Relaxed surfaces of YNi2Si (Pnma)

Miller indices refer to the conventional cell with roughly a = 7.0 Å, b = 6.3 Å, c = 5.4 Å. A slab's termination, or an adsorbate's site, needn't be the most stable one. Unless it was free, the lattice is the bulk crystal's, which may come from another functional.

A (101) slab (16 Ni, 8 Si and 8 Y atoms), relaxed in r2SCAN:
32
Lattice="6.3117 0 0 0 8.8824 0 0 0 22.8583" pbc="T T F"
Y 4.734 7.066 7.736
Y 1.578 2.92 7.956
Si 1.578 5.806 8.278
Ni 3.557 0.849 8.378
Ni 5.911 0.849 8.378
Si 4.734 2.802 8.946
Ni 3.516 4.807 9.055
Ni 5.951 4.807 9.055
Si 1.578 0.314 9.256
Ni 0.343 7.284 9.609
Ni 2.813 7.284 9.609
Ni 0.384 2.337 10.34
Ni 2.772 2.337 10.34
Si 4.734 6.309 10.496
Y 4.734 0.331 10.71
Y 1.578 5.117 11.071
Y 4.734 3.765 11.787
Y 1.578 8.551 12.148
Si 1.578 2.573 12.362
Ni 3.54 6.545 12.518
Ni 5.928 6.545 12.518
Ni 3.499 1.598 13.249
Ni 5.969 1.598 13.249
Si 4.734 8.568 13.603
Ni 0.36 4.075 13.803
Ni 2.796 4.075 13.803
Si 1.578 6.08 13.912
Ni 0.401 8.033 14.48
Ni 2.755 8.033 14.48
Si 4.734 3.077 14.581
Y 4.734 5.962 14.902
Y 1.578 1.816 15.122

A (101) slab with O added as an adsorbate (16 Ni, 1 O, 8 Si and 8 Y atoms), relaxed in r2SCAN with the first 16 atoms held:
33
Lattice="6.3117 0 0 0 8.8824 0 0 0 22.8583" pbc="T T F"
Y 4.734 7.066 6.486
Y 1.578 2.92 6.706
Si 1.578 5.806 7.028
Ni 3.557 0.849 7.128
Ni 5.911 0.849 7.128
Si 4.734 2.802 7.696
Ni 3.516 4.807 7.805
Ni 5.951 4.807 7.805
Si 1.578 0.314 8.006
Ni 0.343 7.284 8.359
Ni 2.813 7.284 8.359
Ni 0.384 2.337 9.09
Ni 2.772 2.337 9.09
Si 4.734 6.309 9.246
Y 4.734 0.331 9.46
Y 1.578 5.117 9.821
Y 4.734 3.771 10.532
Y 1.578 8.555 10.894
Si 1.578 2.556 11.115
Ni 3.526 6.594 11.298
Ni 5.942 6.594 11.298
Ni 3.514 1.607 11.946
Ni 5.954 1.607 11.946
Si 4.734 8.524 12.324
Ni 0.35 4.088 12.5
Ni 2.806 4.088 12.5
Si 1.578 6.066 12.603
Si 4.734 3.052 13.332
Ni 0.386 7.999 13.33
Ni 2.77 7.999 13.33
Y 4.734 5.929 13.633
Y 1.578 1.936 13.967
O 1.578 8.824 14.507

A (101) slab with O added as an adsorbate (16 Ni, 1 O, 8 Si and 8 Y atoms), relaxed in r2SCAN with the first 16 atoms held:
33
Lattice="6.3117 0 0 0 8.8824 0 0 0 22.8583" pbc="T T F"
Y 4.734 7.066 6.486
Y 1.578 2.92 6.706
Si 1.578 5.806 7.028
Ni 3.557 0.849 7.128
Ni 5.911 0.849 7.128
Si 4.734 2.802 7.696
Ni 3.516 4.807 7.805
Ni 5.951 4.807 7.805
Si 1.578 0.314 8.006
Ni 0.343 7.284 8.359
Ni 2.813 7.284 8.359
Ni 0.384 2.337 9.09
Ni 2.772 2.337 9.09
Si 4.734 6.309 9.246
Y 4.734 0.331 9.46
Y 1.578 5.117 9.821
Y 4.807 3.77 10.577
Y 1.593 8.56 10.9
Si 1.485 2.563 11.136
Ni 5.899 6.611 11.239
Ni 3.509 6.543 11.268
Ni 3.5 1.655 11.781
Ni 5.957 1.565 12.075
Ni 2.755 4.137 12.349
Si 4.618 8.588 12.345
Ni 0.322 3.996 12.704
Si 1.473 6.054 12.673
Ni 0.336 8.064 13.199
Ni 2.673 7.969 13.26
Si 4.645 2.964 13.364
Y 4.723 5.971 13.623
Y 1.949 1.903 14.024
O 3.844 2.619 14.769
